Relaxed structures from a DFT study of Be on Ga's site at the prismatic stacking fault on (11-20) in GaN (P63mc)

They can include metastable forms and reference structures, such as a clean host or a free molecule. Learned potentials proposed many of the starting structures, and made any amorphous part.

A guest at one site (BeGa119N120, charge -1), relaxed in r2SCAN:
240
Lattice="10.3685 0 0 0 11.0286 0 -2.5921 0 24.0629" pbc="T T T"
Be -0.002 0.92 0.732
N 3.256 0.92 0.731
Ga 5.194 0.919 0.732
N 8.535 0.92 0.732
N 0.642 4.604 0.732
Ga 2.591 4.594 0.732
N 5.823 4.596 0.732
Ga 7.781 4.594 0.732
Ga 0.002 6.437 0.732
N 3.232 6.434 0.731
Ga 5.184 6.432 0.732
N 8.415 6.435 0.732
Ga 2.54 10.144 0.732
N 5.851 10.117 0.731
N 0.602 10.225 0.732
Ga 7.825 10.154 0.732
N 0.602 1.785 2.223
Ga 2.54 1.825 2.291
N 5.85 1.836 2.317
Ga 7.824 1.819 2.283
Ga 0.007 3.624 2.291
N 3.229 3.664 2.319
Ga 5.185 3.661 2.316
N 8.418 3.677 2.32
N 0.636 7.375 2.315
Ga 2.588 7.365 2.315
N 5.823 7.357 2.322
Ga 7.78 7.364 2.317
Ga 0.007 9.24 2.284
N 3.229 9.2 2.312
Ga 5.185 9.2 2.308
N 8.418 9.193 2.324
Ga 0.006 0.923 3.845
N 3.228 0.925 3.9
Ga 5.184 0.923 3.893
N 8.417 0.919 3.912
N 0.634 4.587 3.895
Ga 2.586 4.592 3.897
N 5.821 4.594 3.91
Ga 7.778 4.592 3.899
Ga 0 6.432 3.891
N 3.227 6.434 3.908
Ga 5.181 6.431 3.903
N 8.413 6.434 3.91
N 0.641 10.109 3.913
Ga 2.59 10.115 3.902
N 5.821 10.11 3.912
Ga 7.778 10.115 3.903
N 0.633 1.832 5.483
Ga 2.586 1.839 5.485
N 5.82 1.835 5.502
Ga 7.777 1.839 5.487
Ga -0.001 3.67 5.484
N 3.227 3.68 5.503
Ga 5.181 3.673 5.495
N 8.412 3.68 5.504
N 0.634 7.346 5.5
N 5.819 7.349 5.505
Ga 2.587 7.355 5.494
Ga 7.775 7.355 5.496
Ga -0.002 9.189 5.487
N 3.228 9.193 5.504
Ga 5.182 9.189 5.495
N 8.411 9.192 5.506
Ga -0.007 0.909 7.066
N 3.224 0.928 7.091
Ga 5.176 0.909 7.08
N 8.41 0.928 7.093
N 0.632 4.584 7.091
Ga 2.583 4.605 7.082
N 5.817 4.587 7.096
Ga 7.77 4.605 7.083
Ga -0.008 6.421 7.08
N 3.225 6.441 7.095
Ga 5.176 6.422 7.084
N 8.409 6.441 7.097
N 0.632 10.1 7.093
Ga 2.583 10.121 7.082
N 5.818 10.101 7.096
Ga 7.77 10.121 7.083
N 0.641 1.83 8.671
N 5.826 1.832 8.677
Ga 2.586 1.855 8.684
Ga 7.773 1.855 8.686
Ga -0.005 3.656 8.684
N 3.234 3.681 8.678
Ga 5.179 3.657 8.688
N 8.419 3.681 8.679
N 0.642 7.346 8.677
N 5.826 7.347 8.679
Ga 2.587 7.37 8.687
Ga 7.772 7.37 8.688
Ga -0.005 9.173 8.685
N 3.234 9.196 8.678
Ga 5.179 9.173 8.688
N 8.418 9.196 8.679
Ga 0 0.933 10.235
Ga 5.184 0.933 10.239
N 3.241 0.976 10.245
N 8.426 0.976 10.247
N 0.649 4.537 10.245
N 5.834 4.537 10.247
Ga 2.592 4.58 10.239
Ga 7.777 4.58 10.24
Ga 0 6.446 10.238
Ga 5.184 6.447 10.24
N 3.241 6.49 10.247
N 8.426 6.489 10.248
N 0.649 10.052 10.246
Ga 2.592 10.095 10.239
N 5.834 10.052 10.247
Ga 7.777 10.096 10.24
Ga 2.591 0.934 12.095
Ga 7.777 0.933 12.097
N 0.648 0.977 12.091
N 5.833 0.976 12.093
N 3.241 4.538 12.092
N 8.425 4.537 12.094
Ga 0 4.58 12.095
Ga 5.184 4.58 12.096
Ga 2.592 6.447 12.096
Ga 7.776 6.447 12.097
N 0.649 6.489 12.092
N 5.833 6.49 12.093
Ga 0 10.096 12.095
N 3.241 10.053 12.092
Ga 5.184 10.096 12.096
N 8.425 10.053 12.093
Ga -0.006 1.855 13.648
Ga 5.178 1.855 13.649
Ga 2.586 3.658 13.648
Ga 7.77 3.658 13.65
Ga -0.006 7.37 13.648
Ga 5.178 7.37 13.648
Ga 2.586 9.173 13.648
Ga 7.77 9.173 13.649
N 3.232 1.832 13.661
N 8.417 1.832 13.664
N 0.64 3.681 13.661
N 5.825 3.681 13.662
N 3.232 7.347 13.661
N 8.417 7.346 13.662
N 0.64 9.196 13.661
N 5.825 9.196 13.661
N 0.63 0.928 15.246
N 5.815 0.928 15.246
N 3.222 4.586 15.245
N 8.406 4.585 15.247
N 0.63 6.442 15.245
N 5.814 6.442 15.245
N 3.222 10.101 15.244
N 8.407 10.1 15.246
Ga 2.582 0.908 15.254
Ga 7.767 0.908 15.258
Ga -0.01 4.606 15.254
Ga 5.174 4.606 15.254
Ga 2.582 6.422 15.252
Ga 7.766 6.422 15.254
Ga -0.01 10.12 15.253
Ga 5.174 10.121 15.253
Ga -0.007 1.84 16.847
N 3.224 1.834 16.838
Ga 5.179 1.84 16.846
N 8.407 1.832 16.845
N 0.631 3.679 16.837
Ga 2.586 3.673 16.843
N 5.816 3.679 16.837
Ga 7.77 3.672 16.847
N 3.224 7.349 16.836
N 8.407 7.348 16.839
Ga -0.007 7.355 16.843
Ga 5.178 7.355 16.843
N 0.631 9.194 16.837
Ga 2.586 9.189 16.843
N 5.816 9.194 16.836
Ga 7.77 9.189 16.846
N 0.632 0.921 18.435
Ga 2.587 0.919 18.441
N 5.818 0.921 18.433
N -1.96 4.591 18.436
Ga -0.006 4.595 18.44
N 3.225 4.593 18.43
Ga 5.18 4.595 18.439
N 0.633 6.435 18.431
Ga 2.587 6.432 18.437
N 5.817 6.434 18.43
Ga 7.771 6.431 18.441
N -1.959 10.107 18.434
Ga -0.006 10.111 18.439
N 3.226 10.108 18.43
Ga 5.18 10.111 18.438
Ga 7.772 0.919 18.455
N -1.959 1.834 20.044
Ga -0.007 1.837 20.041
N 3.228 1.838 20.025
Ga 5.184 1.837 20.039
N 0.635 3.677 20.024
Ga 2.589 3.675 20.031
N 5.82 3.677 20.023
Ga 7.775 3.673 20.043
N -1.958 7.349 20.027
Ga -0.005 7.352 20.032
N 3.227 7.351 20.022
Ga 5.182 7.352 20.031
N 0.636 9.19 20.023
Ga 2.589 9.191 20.032
N 5.819 9.19 20.021
Ga 7.774 9.192 20.04
N 0.636 0.924 21.626
Ga 2.592 0.924 21.632
N 5.825 0.918 21.614
N -1.958 4.588 21.632
Ga -0.006 4.591 21.629
N 3.229 4.595 21.616
Ga 5.186 4.591 21.627
N 0.635 6.433 21.618
Ga 2.589 6.433 21.622
N 5.821 6.433 21.616
Ga 7.776 6.433 21.635
N -1.951 10.111 21.613
Ga -0.002 10.114 21.624
N 3.229 10.111 21.614
Ga 5.186 10.114 21.623
Ga 7.782 0.924 21.681
Ga -0.052 1.824 23.235
N 3.258 1.837 23.209
Ga 5.232 1.819 23.244
Ga 7.784 3.624 23.235
N 0.637 3.664 23.207
Ga 2.593 3.662 23.21
N 5.826 3.677 23.206
N -1.956 7.375 23.211
Ga -0.005 7.365 23.211
N 3.231 7.357 23.205
Ga 5.187 7.364 23.21
N 0.637 9.2 23.214
Ga 2.593 9.2 23.218
N 5.826 9.193 23.203
Ga 7.784 9.24 23.242
N -1.99 1.785 23.303

A guest at one site (BeGa119N120, charge -1), relaxed in r2SCAN:
240
Lattice="10.3685 0 0 0 11.0286 0 -2.5921 0 24.0629" pbc="T T T"
N 5.787 4.542 0.632
Ga 0.001 0.929 0.716
N 3.235 0.921 0.732
N 8.414 0.928 0.72
Ga 5.192 0.969 0.693
N 0.666 4.594 0.726
Ga 2.64 4.576 0.691
Ga 7.725 4.582 0.699
Ga 0.001 6.419 0.725
N 3.235 6.434 0.728
Ga 5.192 6.381 0.7
N 8.414 6.421 0.727
N 0.639 10.114 0.73
Ga 2.596 10.121 0.725
N 5.821 10.132 0.724
Ga 7.772 10.122 0.723
N 0.637 1.84 2.321
Ga 2.595 1.843 2.312
N 5.826 1.839 2.322
Ga 7.775 1.843 2.31
Ga 0 3.681 2.302
N 3.234 3.675 2.321
Ga 5.191 3.681 2.253
N 8.413 3.681 2.309
Ga 2.595 7.349 2.307
N 5.819 7.345 2.303
Ga 7.771 7.348 2.306
N 0.637 7.352 2.319
Ga -0.003 9.19 2.312
N 3.229 9.19 2.319
Ga 5.184 9.19 2.299
N 8.412 9.19 2.317
Ga -0.003 0.919 3.903
N 3.227 0.919 3.913
Ga 5.182 0.92 3.895
N 8.413 0.919 3.911
N 0.636 4.594 3.909
Ga 2.593 4.595 3.895
N 5.818 4.591 3.89
Ga 7.77 4.595 3.893
Ga -0.003 6.432 3.903
N 3.228 6.435 3.911
Ga 5.183 6.429 3.892
N 8.412 6.435 3.91
N 0.635 10.108 3.912
Ga 2.591 10.11 3.903
N 5.818 10.105 3.907
Ga 7.771 10.11 3.902
N 0.634 1.835 5.506
Ga 2.589 1.841 5.497
N 5.817 1.833 5.502
Ga 7.771 1.841 5.495
Ga -0.005 3.674 5.494
N 3.226 3.68 5.503
Ga 5.181 3.674 5.48
N 8.409 3.68 5.5
N 0.634 7.349 5.506
N 5.817 7.347 5.5
Ga 2.589 7.353 5.496
Ga 7.771 7.354 5.495
Ga -0.005 9.188 5.498
N 3.225 9.193 5.506
Ga 5.18 9.186 5.494
N 8.41 9.193 5.505
Ga -0.009 0.908 7.087
N 3.224 0.928 7.097
Ga 5.176 0.909 7.084
N 8.408 0.928 7.096
N 0.632 4.586 7.096
Ga 2.584 4.605 7.084
N 5.815 4.585 7.089
Ga 7.767 4.605 7.082
Ga -0.009 6.422 7.087
N 3.224 6.442 7.097
Ga 5.176 6.421 7.082
N 8.408 6.441 7.096
N 0.632 10.101 7.097
Ga 2.584 10.12 7.087
N 5.816 10.1 7.095
Ga 7.767 10.12 7.086
N 0.641 1.833 8.68
N 5.826 1.832 8.679
Ga 2.587 1.856 8.692
Ga 7.771 1.856 8.69
Ga -0.005 3.658 8.69
N 3.234 3.682 8.68
Ga 5.179 3.659 8.686
N 8.417 3.682 8.678
N 0.641 7.346 8.68
N 5.825 7.346 8.678
Ga 2.587 7.369 8.692
Ga 7.771 7.369 8.69
Ga -0.005 9.172 8.692
N 3.234 9.195 8.681
Ga 5.179 9.172 8.69
N 8.418 9.196 8.68
Ga 0 0.933 10.243
Ga 5.184 0.933 10.242
N 3.241 0.976 10.249
N 8.426 0.976 10.248
N 0.649 4.538 10.249
N 5.833 4.538 10.247
Ga 2.593 4.58 10.244
Ga 7.776 4.581 10.242
Ga 0 6.447 10.243
Ga 5.184 6.447 10.242
N 3.241 6.489 10.25
N 8.426 6.49 10.248
N 0.649 10.052 10.249
Ga 2.593 10.095 10.244
N 5.833 10.052 10.248
Ga 7.776 10.095 10.243
Ga 2.592 0.933 12.101
Ga 7.777 0.933 12.099
N 0.649 0.976 12.094
N 5.834 0.976 12.094
N 3.241 4.538 12.097
N 8.426 4.538 12.094
Ga 0 4.58 12.1
Ga 5.184 4.58 12.1
Ga 2.592 6.447 12.101
Ga 7.777 6.447 12.099
N 0.649 6.49 12.095
N 5.833 6.49 12.094
Ga 0 10.095 12.1
N 3.241 10.052 12.095
Ga 5.184 10.095 12.1
N 8.426 10.053 12.094
N 3.234 1.832 13.664
N 8.418 1.833 13.663
Ga -0.005 1.856 13.652
Ga 5.179 1.856 13.652
N 0.642 3.682 13.664
Ga 2.587 3.659 13.657
N 5.825 3.682 13.664
Ga 7.771 3.659 13.653
N 3.233 7.346 13.665
N 8.418 7.346 13.663
Ga -0.005 7.37 13.652
Ga 5.179 7.369 13.652
N 0.641 9.196 13.663
Ga 2.587 9.172 13.653
N 5.825 9.195 13.663
Ga 7.771 9.172 13.651
N 0.632 0.928 15.246
N 5.816 0.928 15.247
N 8.408 4.586 15.247
N 0.632 6.442 15.247
N 5.816 6.442 15.247
N 3.223 10.1 15.248
N 8.408 10.101 15.246
Ga 2.584 0.909 15.259
Ga 7.768 0.908 15.256
Ga -0.008 4.605 15.259
N 3.223 4.585 15.254
Ga 5.175 4.605 15.26
Ga 2.584 6.421 15.261
Ga 7.768 6.422 15.256
Ga -0.008 10.121 15.256
Ga 5.175 10.12 15.257
Ga -0.003 1.842 16.846
N 3.225 1.833 16.841
Ga 5.179 1.841 16.847
N 8.41 1.835 16.837
N 0.634 3.68 16.84
N 5.817 3.68 16.842
Ga 7.772 3.674 16.849
N 3.225 7.347 16.843
N 8.41 7.349 16.837
Ga -0.003 7.354 16.847
Ga 5.179 7.354 16.848
N 0.633 9.193 16.837
Ga 2.588 9.186 16.849
N 5.817 9.193 16.838
Ga 7.772 9.188 16.845
Ga 2.589 3.674 16.863
N 0.635 0.919 18.43
Ga 2.59 0.92 18.448
N 5.821 0.92 18.432
Ga 7.774 0.919 18.44
N -1.956 4.594 18.434
Ga 0 4.595 18.448
N 0.636 6.435 18.432
N 5.82 6.436 18.433
Ga 7.773 6.432 18.44
N -1.957 10.108 18.431
Ga -0.001 10.11 18.44
N 3.226 10.105 18.436
Ga 5.179 10.11 18.441
N 3.226 4.591 18.453
Ga 5.178 4.595 18.45
Ga 2.591 6.429 18.451
N -1.955 1.84 20.022
Ga 0.003 1.843 20.032
N 3.234 1.839 20.021
Ga 5.183 1.843 20.033
N 0.642 3.675 20.023
N 5.821 3.681 20.034
Ga 7.777 3.681 20.041
Ga 0.002 7.349 20.036
N 3.227 7.345 20.04
Ga 5.179 7.348 20.037
N -1.955 7.352 20.024
N 0.637 9.19 20.024
Ga 2.592 9.19 20.044
N 5.82 9.191 20.026
Ga 7.774 9.19 20.031
Ga 2.599 3.681 20.09
N 0.642 0.921 21.611
N 5.822 0.928 21.623
Ga 7.778 0.929 21.627
N -1.926 4.594 21.617
Ga 5.133 4.582 21.644
N 0.642 6.434 21.615
Ga 2.6 6.381 21.643
N 5.822 6.421 21.616
Ga 7.778 6.419 21.618
N -1.953 10.114 21.613
Ga 0.004 10.121 21.618
N 3.229 10.132 21.619
Ga 5.18 10.122 21.62
Ga 2.6 0.969 21.65
N 3.194 4.542 21.712
Ga 0.048 4.576 21.652
N -1.925 1.846 23.203
Ga 0.049 1.883 23.203
Ga 5.133 1.873 23.203
N 3.195 1.954 23.203
N 0.759 3.677 23.203
Be 2.59 3.678 23.203
N 5.849 3.677 23.203
Ga 7.786 3.677 23.203
N -1.953 7.353 23.203
Ga 0.005 7.351 23.203
N 3.235 7.361 23.203
Ga 5.184 7.351 23.203
N 0.639 9.192 23.203
Ga 2.595 9.194 23.203
N 5.825 9.192 23.203
Ga 7.777 9.189 23.203
